Relaxed structures: In0.125Ga0.875As/Al0.375Ga0.625As0.75Sb0.25 on GaAs(001)

Each layer is strained to the substrate's lattice, and an alloy is one quasirandom cell.

A superlattice of the two layers (Al11As43Ga33In4Sb5), relaxed in r2SCAN:
96
Lattice="7.9917 0 0 0 7.9917 0 0 0 34.9312" pbc="T T T"
In 0.033 7.973 0.634
Ga 3.997 4.012 0.737
Ga 7.99 4.014 0.682
Ga 3.966 7.972 0.701
As 6.009 4.088 2.102
As 5.92 7.894 2.128
As 2.072 0.001 2.234
As 1.985 3.998 2.155
Ga 2.006 2.016 3.623
In 5.99 2.001 3.615
Ga 2.004 5.98 3.62
Ga 5.986 5.988 3.621
As 0 5.997 5.046
As 0.089 1.996 5.126
As 3.908 2.004 5.131
As 3.995 5.983 5.052
Ga 0.014 4.012 6.502
Ga 3.983 4.01 6.492
Ga 0.014 7.977 6.506
Ga 3.978 7.975 6.498
As 5.989 0.001 7.914
As 2.013 4.01 7.914
As 5.978 3.997 7.894
As 1.999 7.98 7.934
Ga 2.013 2.01 9.328
Ga 5.974 2.012 9.332
Ga 2.012 5.986 9.327
Ga 5.972 5.982 9.329
As 0.002 2.081 10.709
As 0.011 5.919 10.687
As 3.989 1.992 10.792
As 3.975 6.002 10.77
Ga 0.031 4.015 12.186
Ga 3.965 4.011 12.193
In 0.016 7.983 12.233
Ga 3.976 7.978 12.226
As 5.994 4.086 13.538
As 1.999 4 13.677
As 5.893 7.902 13.7
As 2.092 0.01 13.78
In 5.977 2.058 15.124
Ga 5.974 5.933 15.113
Ga 2.025 2.029 15.163
Ga 2.019 5.977 15.151
As 7.976 5.973 16.538
As 0.081 2.022 16.634
As 4.013 5.951 16.589
As 3.923 2.039 16.686
Ga 0.026 4.019 18.04
Al 4.079 7.972 17.983
Al 7.909 7.974 17.955
Ga 3.971 4.018 18.103
As 1.979 4.024 19.537
As 6.015 4.001 19.457
Sb 1.986 7.957 19.514
As 6.005 7.989 19.482
Al 6.011 2.023 20.891
Al 6.011 5.97 20.903
Ga 1.98 2.073 21.003
Al 1.98 5.9 21.076
As 4.03 2.035 22.337
As 7.955 2.032 22.402
As 4.044 5.955 22.363
As 7.941 5.959 22.427
Ga 4.07 0.008 23.709
Ga 7.899 0.007 23.793
Ga 4.013 3.987 23.816
Ga 7.972 3.987 23.894
Sb 2.027 0.001 25.28
As 5.947 0.004 25.259
As 2.036 3.996 25.28
As 5.955 3.991 25.271
Ga 5.921 2.013 26.682
Al 5.901 5.978 26.674
Ga 2.097 2.09 26.798
Ga 2.094 5.903 26.804
As 4.049 2.021 28.243
Sb 7.964 2.023 28.273
As 4.047 5.966 28.255
Sb 7.958 5.958 28.278
Al 4.086 0.004 29.644
Ga 4.036 3.986 29.721
Ga 7.97 3.986 29.945
Al 7.866 7.99 29.87
As 2.072 3.988 31.22
Sb 2.044 0.013 31.265
As 5.911 0.001 31.298
As 5.926 3.992 31.282
Al 5.945 2.016 32.72
Al 2.045 5.874 32.744
Al 5.937 5.974 32.712
Ga 2.055 2.11 32.777
As 7.99 5.874 34.045
As 7.981 2.113 34.087
As 4.014 2.016 34.247
As 3.986 5.973 34.207
